Relaxed structures from a DFT study of hexafluoroacetylacetone (enol) adsorbed on Si0.5Ge0.5(100)-(2×1), with one Cl on each dimer atom

They can include metastable forms and reference structures, such as a clean host or a free molecule. Learned potentials proposed many of the starting structures, and made any amorphous part.

A slab (C5Cl8F6Ge28H18O2Si28), relaxed in r2SCAN+rVV10 with the first 32 atoms held:
95
Lattice="11.0667 0 0 0 11.0667 0 0 0 32" pbc="T T F"
H 3.596 0.844 5.008
H 9.13 0.837 5.006
H 4.705 1.918 5.013
H 10.255 1.961 5.027
H 0.814 3.579 5.035
H 6.37 3.603 5.013
H 1.926 4.693 5.019
H 7.489 4.716 5.039
H 9.122 6.337 5.039
H 3.593 6.367 5
H 4.722 7.495 5.027
H 10.248 7.492 5.04
H 0.82 9.111 5.042
H 6.348 9.117 5.04
H 1.931 10.231 5.012
H 7.464 10.232 5.009
Ge 2.767 0 5.954
Ge 8.3 0 5.954
Si 0 2.767 5.954
Ge 5.533 2.767 5.954
Ge 2.767 5.533 5.954
Si 8.3 5.533 5.954
Si 0 8.3 5.954
Si 5.533 8.3 5.954
Si 1.383 1.383 7.337
Ge 6.917 1.383 7.337
Si 4.15 4.15 7.337
Ge 9.683 4.15 7.337
Si 1.383 6.917 7.337
Si 6.917 6.917 7.337
Ge 4.15 9.683 7.337
Ge 9.683 9.683 7.337
Si 2.725 2.805 8.668
Si 0.047 5.513 8.697
Ge 5.537 5.533 8.717
Ge 2.753 8.28 8.734
Si 8.259 8.301 8.682
Si 5.546 11.049 8.71
Ge 0.001 0.044 8.756
Ge 8.331 2.744 8.779
Ge 4.115 1.385 9.987
Ge 9.66 6.897 9.988
Si 1.366 4.127 10.122
Si 6.937 4.164 10.061
Si 1.401 9.703 10.057
Si 9.715 1.402 10.214
Ge 4.163 6.922 10.208
Ge 6.904 9.665 10.156
Ge 5.537 2.777 11.369
Si 8.281 5.538 11.375
Ge 11.057 8.321 11.363
Si 2.769 11.057 11.373
Si 0.034 2.767 11.565
Ge 2.73 5.492 11.592
Si 5.536 8.307 11.628
Ge 8.336 11.063 11.61
Si 1.434 1.297 12.822
Si 6.966 6.844 12.844
Si 4.102 9.769 12.844
Ge 6.832 1.416 12.926
Ge 4.22 4.101 12.938
Ge 9.653 4.227 12.866
Ge 1.298 6.966 12.919
Si 9.776 9.633 12.886
Si 5.013 0.446 14.125
Ge 3.268 2.182 14.112
Ge 7.761 3.322 14.138
Si 6.04 5.096 14.131
Si 10.55 6.038 14.146
Ge 8.816 7.781 14.069
Ge 2.249 8.882 14.095
Si 0.48 10.61 14.077
Cl 11.038 0.074 15.986
Cl 5.565 5.643 16.046
Cl 5.496 11.004 16.044
Cl 2.715 2.681 16.141
Cl 11.003 5.555 16.08
Cl 8.266 8.321 16.099
Cl 2.769 8.407 16.136
Cl 8.279 2.828 16.18
F 5.316 8.465 18.227
F 0.118 8.211 18.256
O 9.469 10.945 18.801
H 7.866 11.038 18.77
O 6.975 10.574 18.879
F 0.896 10.094 19.004
C 9.609 9.756 19.1
C 11.031 9.169 19.187
C 7.263 9.339 19.2
C 6.027 8.474 19.363
C 8.528 8.858 19.351
H 8.702 7.823 19.6
F 6.351 7.213 19.663
F 5.244 8.952 20.337
F 0.156 8.6 20.39

A slab (C5Cl8F6Ge28H18O2Si28), relaxed in r2SCAN+rVV10 with the first 32 atoms held:
95
Lattice="11.0667 0 0 0 11.0667 0 0 0 32" pbc="T T F"
H 3.596 0.844 5.008
H 9.13 0.837 5.006
H 4.705 1.918 5.013
H 10.255 1.961 5.027
H 0.814 3.579 5.035
H 6.37 3.603 5.013
H 1.926 4.693 5.019
H 7.489 4.716 5.039
H 9.122 6.337 5.039
H 3.593 6.367 5
H 4.722 7.495 5.027
H 10.248 7.492 5.04
H 0.82 9.111 5.042
H 6.348 9.117 5.04
H 1.931 10.231 5.012
H 7.464 10.232 5.009
Ge 2.767 0 5.954
Ge 8.3 0 5.954
Si 0 2.767 5.954
Ge 5.533 2.767 5.954
Ge 2.767 5.533 5.954
Si 8.3 5.533 5.954
Si 0 8.3 5.954
Si 5.533 8.3 5.954
Si 1.383 1.383 7.337
Ge 6.917 1.383 7.337
Si 4.15 4.15 7.337
Ge 9.683 4.15 7.337
Si 1.383 6.917 7.337
Si 6.917 6.917 7.337
Ge 4.15 9.683 7.337
Ge 9.683 9.683 7.337
Si 2.725 2.804 8.667
Si 0.047 5.513 8.697
Ge 5.538 5.532 8.717
Ge 2.753 8.28 8.736
Si 8.259 8.301 8.681
Si 5.546 11.047 8.709
Ge 0.001 0.044 8.757
Ge 8.332 2.743 8.78
Ge 4.114 1.383 9.984
Ge 9.658 6.896 9.986
Si 1.365 4.125 10.119
Si 6.939 4.163 10.063
Si 1.399 9.701 10.059
Si 9.715 1.4 10.217
Ge 4.164 6.922 10.208
Ge 6.906 9.664 10.155
Ge 5.538 2.773 11.366
Si 8.282 5.54 11.377
Ge 11.05 8.321 11.364
Si 2.768 11.058 11.373
Si 0.035 2.766 11.567
Ge 2.73 5.488 11.587
Si 5.54 8.305 11.627
Ge 8.338 11.059 11.614
Si 1.435 1.297 12.825
Si 6.97 6.845 12.849
Si 4.108 9.77 12.838
Ge 6.833 1.414 12.925
Ge 4.219 4.095 12.93
Ge 9.655 4.228 12.867
Ge 1.291 6.958 12.911
Si 9.771 9.626 12.899
Si 5.015 0.444 14.126
Ge 3.271 2.181 14.113
Ge 7.76 3.323 14.131
Si 6.036 5.091 14.122
Ge 8.811 7.778 14.095
Ge 2.248 8.878 14.069
Si 0.483 10.606 14.077
Si 10.552 6.036 14.154
Cl 0.006 0.053 16.001
Cl 5.551 5.614 16.038
Cl 5.495 10.991 16.044
Cl 2.729 2.688 16.141
Cl 11.034 5.546 16.081
Cl 8.246 8.319 16.115
Cl 2.754 8.387 16.121
Cl 8.273 2.841 16.175
F 2.878 5.304 18.128
F 2.519 0.096 18.378
H 5.399 7.866 18.806
O 4.94 6.967 18.874
O 5.293 9.463 18.883
F 4.412 0.876 19.097
C 3.696 7.235 19.178
C 4.097 9.585 19.163
C 2.837 5.988 19.278
C 3.499 11.001 19.284
C 3.202 8.491 19.363
F 1.562 6.294 19.538
H 2.161 8.649 19.595
F 3.285 5.186 20.252
F 2.955 0.099 20.504

A slab (C5Cl8F6Ge28H18O2Si28), relaxed in r2SCAN+rVV10 with the first 32 atoms held:
95
Lattice="11.0667 0 0 0 11.0667 0 0 0 32" pbc="T T F"
H 3.596 0.844 5.008
H 9.13 0.837 5.006
H 4.705 1.918 5.013
H 10.255 1.961 5.027
H 0.814 3.579 5.035
H 6.37 3.603 5.013
H 1.926 4.693 5.019
H 7.489 4.716 5.039
H 9.122 6.337 5.039
H 3.593 6.367 5
H 4.722 7.495 5.027
H 10.248 7.492 5.04
H 0.82 9.111 5.042
H 6.348 9.117 5.04
H 1.931 10.231 5.012
H 7.464 10.232 5.009
Ge 2.767 0 5.954
Ge 8.3 0 5.954
Si 0 2.767 5.954
Ge 5.533 2.767 5.954
Ge 2.767 5.533 5.954
Si 8.3 5.533 5.954
Si 0 8.3 5.954
Si 5.533 8.3 5.954
Si 1.383 1.383 7.337
Ge 6.917 1.383 7.337
Si 4.15 4.15 7.337
Ge 9.683 4.15 7.337
Si 1.383 6.917 7.337
Si 6.917 6.917 7.337
Ge 4.15 9.683 7.337
Ge 9.683 9.683 7.337
Si 2.725 2.804 8.668
Si 0.047 5.513 8.697
Ge 5.537 5.532 8.717
Ge 2.753 8.281 8.735
Si 8.258 8.302 8.682
Si 5.545 11.049 8.71
Ge 0.001 0.044 8.757
Ge 8.331 2.743 8.779
Ge 4.114 1.383 9.989
Ge 9.659 6.897 9.986
Si 1.365 4.125 10.12
Si 6.936 4.161 10.061
Si 1.401 9.703 10.058
Si 9.714 1.401 10.215
Ge 4.162 6.922 10.207
Ge 6.903 9.666 10.156
Ge 5.538 2.773 11.372
Si 8.28 5.538 11.371
Ge 11.055 8.322 11.361
Si 2.769 11.056 11.377
Si 0.033 2.765 11.566
Ge 2.728 5.491 11.588
Si 5.534 8.309 11.627
Ge 8.335 11.064 11.613
Si 1.433 1.295 12.825
Si 6.964 6.844 12.837
Si 4.101 9.767 12.85
Ge 6.833 1.415 12.935
Ge 4.216 4.097 12.934
Ge 9.652 4.227 12.862
Ge 1.295 6.965 12.914
Si 9.773 9.631 12.887
Si 5.012 0.443 14.134
Ge 3.267 2.182 14.116
Ge 7.757 3.331 14.136
Si 6.033 5.099 14.122
Si 10.55 6.037 14.142
Ge 8.813 7.776 14.064
Ge 2.244 8.877 14.096
Si 0.478 10.607 14.079
Cl 11.04 0.071 15.992
Cl 5.559 5.642 16.036
Cl 2.712 2.691 16.142
Cl 10.994 5.558 16.077
Cl 8.256 8.312 16.093
Cl 2.746 8.384 16.138
Cl 5.488 10.989 16.055
Cl 8.266 2.877 16.19
F 5.186 8.26 18.233
F 11.052 8.634 18.247
H 7.774 5.791 18.955
O 9.376 5.902 18.977
O 6.879 6.253 19.032
F 0.791 6.791 19.059
C 9.504 7.112 19.185
C 10.921 7.716 19.22
C 7.154 7.51 19.26
C 8.414 8.016 19.374
C 5.909 8.371 19.354
H 8.578 9.067 19.547
F 6.218 9.66 19.526
F 5.144 7.982 20.38
F 0.062 8.336 20.395

A slab (C5Cl8F6Ge28H18O2Si28), relaxed in r2SCAN+rVV10 with the first 32 atoms held:
95
Lattice="11.0667 0 0 0 11.0667 0 0 0 32" pbc="T T F"
H 3.596 0.844 5.008
H 9.13 0.837 5.006
H 4.705 1.918 5.013
H 10.255 1.961 5.027
H 0.814 3.579 5.035
H 6.37 3.603 5.013
H 1.926 4.693 5.019
H 7.489 4.716 5.039
H 9.122 6.337 5.039
H 3.593 6.367 5
H 4.722 7.495 5.027
H 10.248 7.492 5.04
H 0.82 9.111 5.042
H 6.348 9.117 5.04
H 1.931 10.231 5.012
H 7.464 10.232 5.009
Ge 2.767 0 5.954
Ge 8.3 0 5.954
Si 0 2.767 5.954
Ge 5.533 2.767 5.954
Ge 2.767 5.533 5.954
Si 8.3 5.533 5.954
Si 0 8.3 5.954
Si 5.533 8.3 5.954
Si 1.383 1.383 7.337
Ge 6.917 1.383 7.337
Si 4.15 4.15 7.337
Ge 9.683 4.15 7.337
Si 1.383 6.917 7.337
Si 6.917 6.917 7.337
Ge 4.15 9.683 7.337
Ge 9.683 9.683 7.337
Si 2.724 2.805 8.668
Si 0.046 5.515 8.697
Ge 5.536 5.533 8.717
Ge 2.753 8.28 8.735
Si 8.259 8.301 8.683
Si 5.546 11.047 8.709
Ge 0.002 0.043 8.757
Ge 8.331 2.743 8.778
Ge 4.114 1.382 9.985
Ge 9.661 6.898 9.99
Si 1.365 4.128 10.12
Si 6.939 4.165 10.059
Si 1.399 9.699 10.059
Si 9.713 1.4 10.214
Ge 4.163 6.924 10.208
Ge 6.904 9.665 10.157
Ge 5.54 2.774 11.361
Si 8.281 5.541 11.376
Ge 11.055 8.321 11.371
Si 2.77 11.054 11.372
Si 0.031 2.769 11.562
Ge 2.726 5.496 11.589
Si 5.537 8.307 11.631
Ge 8.338 11.06 11.613
Si 1.429 1.295 12.813
Si 6.969 6.846 12.849
Si 4.103 9.768 12.848
Ge 6.834 1.417 12.922
Ge 4.222 4.103 12.922
Ge 9.652 4.229 12.865
Ge 1.295 6.964 12.928
Si 9.771 9.629 12.898
Si 5.015 0.449 14.123
Ge 3.27 2.182 14.083
Ge 7.758 3.323 14.134
Si 6.036 5.094 14.123
Ge 8.812 7.78 14.093
Ge 2.245 8.886 14.098
Si 0.478 10.614 14.079
Si 10.547 6.033 14.155
Cl 11.063 0.089 15.994
Cl 5.544 5.627 16.036
Cl 2.718 2.695 16.117
Cl 11.003 5.526 16.083
Cl 8.252 8.325 16.11
Cl 5.477 11.031 16.053
Cl 8.267 2.833 16.173
Cl 2.749 8.428 16.153
F 10.76 2.744 18.232
F 5.534 3.116 18.281
H 2.268 0.248 18.924
O 3.869 0.358 18.954
O 1.372 0.709 19.007
F 6.35 1.252 19.031
C 3.996 1.563 19.185
C 5.413 2.168 19.227
C 1.647 1.96 19.263
C 2.906 2.463 19.393
C 0.401 2.82 19.366
H 3.07 3.511 19.587
F 0.709 4.103 19.581
F 10.688 2.402 20.369
F 5.629 2.755 20.418

A slab (C5Cl8F6Ge28H18O2Si28), relaxed in r2SCAN+rVV10 with the first 32 atoms held:
95
Lattice="11.0667 0 0 0 11.0667 0 0 0 32" pbc="T T F"
H 3.596 0.844 5.008
H 9.13 0.837 5.006
H 4.705 1.918 5.013
H 10.255 1.961 5.027
H 0.814 3.579 5.035
H 6.37 3.603 5.013
H 1.926 4.693 5.019
H 7.489 4.716 5.039
H 9.122 6.337 5.039
H 3.593 6.367 5
H 4.722 7.495 5.027
H 10.248 7.492 5.04
H 0.82 9.111 5.042
H 6.348 9.117 5.04
H 1.931 10.231 5.012
H 7.464 10.232 5.009
Ge 2.767 0 5.954
Ge 8.3 0 5.954
Si 0 2.767 5.954
Ge 5.533 2.767 5.954
Ge 2.767 5.533 5.954
Si 8.3 5.533 5.954
Si 0 8.3 5.954
Si 5.533 8.3 5.954
Si 1.383 1.383 7.337
Ge 6.917 1.383 7.337
Si 4.15 4.15 7.337
Ge 9.683 4.15 7.337
Si 1.383 6.917 7.337
Si 6.917 6.917 7.337
Ge 4.15 9.683 7.337
Ge 9.683 9.683 7.337
Si 2.726 2.804 8.667
Si 0.047 5.513 8.697
Ge 5.538 5.531 8.717
Ge 2.753 8.28 8.736
Si 8.257 8.302 8.681
Si 5.547 11.048 8.71
Ge 0 0.044 8.755
Ge 8.33 2.743 8.782
Ge 4.117 1.384 9.986
Ge 9.656 6.895 9.983
Si 1.367 4.125 10.119
Si 6.934 4.162 10.066
Si 1.399 9.704 10.056
Si 9.714 1.398 10.216
Ge 4.166 6.921 10.208
Ge 6.904 9.665 10.158
Ge 5.536 2.772 11.376
Si 8.279 5.54 11.377
Ge 11.047 8.323 11.356
Si 2.772 11.057 11.37
Si 0.037 2.762 11.563
Ge 2.733 5.488 11.587
Si 5.537 8.307 11.632
Ge 8.335 11.06 11.617
Si 1.44 1.294 12.818
Si 4.099 9.768 12.844
Ge 6.831 1.41 12.937
Ge 4.216 4.096 12.942
Ge 9.652 4.22 12.858
Si 6.967 6.845 12.853
Ge 1.298 6.971 12.898
Si 9.777 9.631 12.895
Si 5.009 0.439 14.135
Ge 3.266 2.179 14.124
Ge 7.762 3.323 14.137
Si 6.038 5.091 14.13
Si 10.562 6.03 14.126
Ge 8.826 7.77 14.079
Ge 2.243 8.878 14.088
Si 0.477 10.62 14.082
Cl 11.011 0.136 15.959
Cl 11.038 5.536 16.056
Cl 5.567 5.616 16.05
Cl 2.805 8.282 16.09
Cl 8.27 8.271 16.135
Cl 5.474 10.976 16.053
Cl 2.717 2.666 16.151
Cl 8.273 2.862 16.184
H 10.11 8.255 17.813
O 10.898 8.754 18.089
O 1.894 10.649 18.455
F 9.809 6.557 18.939
F 4.6 8.896 18.931
C 0.541 8.084 18.98
F 0.739 5.723 19.111
C 2.376 9.736 19.084
F 4.379 11.025 19.275
C 11.033 6.757 19.466
C 1.73 8.495 19.467
C 3.854 9.838 19.549
H 2.233 7.845 20.171
F 10.913 6.735 20.797
F 3.959 9.622 20.875
